Relaxed structures: Fm-3m TaC(100) on Ia-3 Lu2O3(100)

10 cells of TaC(100) on 1 of Lu2O3(100), with [021] along [001]; the film is strained by +2.8% and +2.8% in the plane and −0.6% along its normal. The learned potential PET-MAD placed the film on the substrate, for up to three pairs of terminations. DFT then relaxed up to 6 Å on each side of the interface, with the rest of the substrate held and the rest of the film rigid, and the same atoms of each slab alone.

The strained slab of Fm-3m TaC(100) alone (60 C and 60 Ta atoms), relaxed in r2SCAN+rVV10:
120
Lattice="10.2395 0 0 0 10.2395 0 0 0 25.6" pbc="T T F"
C 6.16 0.495 7.246
C 3.088 1.519 7.246
C 0.017 2.542 7.246
C 7.184 3.567 7.246
C 4.112 4.59 7.246
C 1.04 5.614 7.246
C 8.208 6.638 7.246
C 5.136 7.662 7.246
C 2.064 8.686 7.246
C 9.232 9.71 7.246
Ta 1.04 0.495 7.43
Ta 8.208 1.519 7.43
Ta 5.136 2.543 7.43
Ta 2.064 3.567 7.43
Ta 9.232 4.591 7.43
Ta 6.16 5.615 7.43
Ta 3.088 6.639 7.43
Ta 0.017 7.663 7.43
Ta 7.184 8.687 7.43
Ta 4.112 9.711 7.43
C 1.04 0.495 9.482
Ta 6.16 0.495 9.539
Ta 3.088 1.519 9.539
C 8.208 1.519 9.482
Ta 0.017 2.543 9.539
C 5.136 2.543 9.482
C 2.064 3.567 9.482
Ta 7.184 3.567 9.539
Ta 4.112 4.591 9.539
C 9.232 4.591 9.482
Ta 1.04 5.615 9.539
C 6.16 5.614 9.482
C 3.088 6.638 9.482
Ta 8.208 6.639 9.539
C 0.017 7.662 9.482
Ta 5.136 7.663 9.539
Ta 2.064 8.686 9.539
C 7.184 8.686 9.482
C 4.112 9.71 9.482
Ta 9.232 9.71 9.539
Ta 1.041 0.497 11.679
C 6.161 0.497 11.718
C 3.089 1.521 11.718
Ta 8.209 1.521 11.679
C 0.017 2.545 11.718
Ta 5.137 2.545 11.679
Ta 2.065 3.569 11.679
C 7.185 3.569 11.718
C 4.113 4.593 11.718
Ta 9.233 4.593 11.679
C 1.041 5.617 11.718
Ta 6.161 5.617 11.679
Ta 3.089 6.641 11.679
C 8.209 6.641 11.718
Ta 0.017 7.664 11.679
C 5.137 7.665 11.718
C 2.065 8.689 11.718
Ta 7.185 8.688 11.679
Ta 4.113 9.712 11.679
C 9.233 9.713 11.718
C 1.041 0.494 13.902
Ta 6.16 0.494 13.902
Ta 3.088 1.518 13.902
C 8.208 1.518 13.902
Ta 0.017 2.542 13.902
C 5.136 2.542 13.902
C 2.065 3.566 13.902
Ta 7.184 3.566 13.902
Ta 4.112 4.59 13.902
C 9.232 4.59 13.902
Ta 1.041 5.614 13.902
C 6.16 5.614 13.902
C 3.088 6.638 13.902
Ta 8.208 6.638 13.902
C 0.017 7.662 13.902
Ta 5.136 7.662 13.902
Ta 2.065 8.686 13.902
C 7.184 8.686 13.902
C 4.112 9.71 13.902
Ta 9.232 9.71 13.902
Ta 1.042 0.495 16.062
C 6.161 0.494 16.131
C 3.09 1.518 16.131
Ta 8.209 1.52 16.062
C 0.018 2.542 16.131
Ta 5.138 2.543 16.062
Ta 2.066 3.567 16.062
C 7.185 3.566 16.131
C 4.113 4.59 16.131
Ta 9.233 4.591 16.062
C 1.042 5.614 16.131
Ta 6.161 5.615 16.062
Ta 3.09 6.639 16.062
C 8.209 6.638 16.131
Ta 0.018 7.663 16.062
C 5.137 7.662 16.131
C 2.066 8.686 16.131
Ta 7.185 8.687 16.062
Ta 4.114 9.711 16.062
C 9.233 9.71 16.131
Ta 6.165 0.491 18.174
Ta 3.093 1.515 18.174
Ta 0.021 2.539 18.174
Ta 7.189 3.563 18.174
Ta 4.117 4.587 18.174
Ta 1.045 5.611 18.174
Ta 8.213 6.635 18.174
Ta 5.141 7.659 18.174
Ta 2.069 8.682 18.174
Ta 9.237 9.707 18.174
C 1.045 0.494 18.381
C 8.213 1.518 18.381
C 5.141 2.542 18.381
C 2.069 3.566 18.381
C 9.237 4.59 18.381
C 6.165 5.614 18.381
C 3.093 6.638 18.381
C 0.021 7.662 18.381
C 7.189 8.686 18.381
C 4.117 9.71 18.381
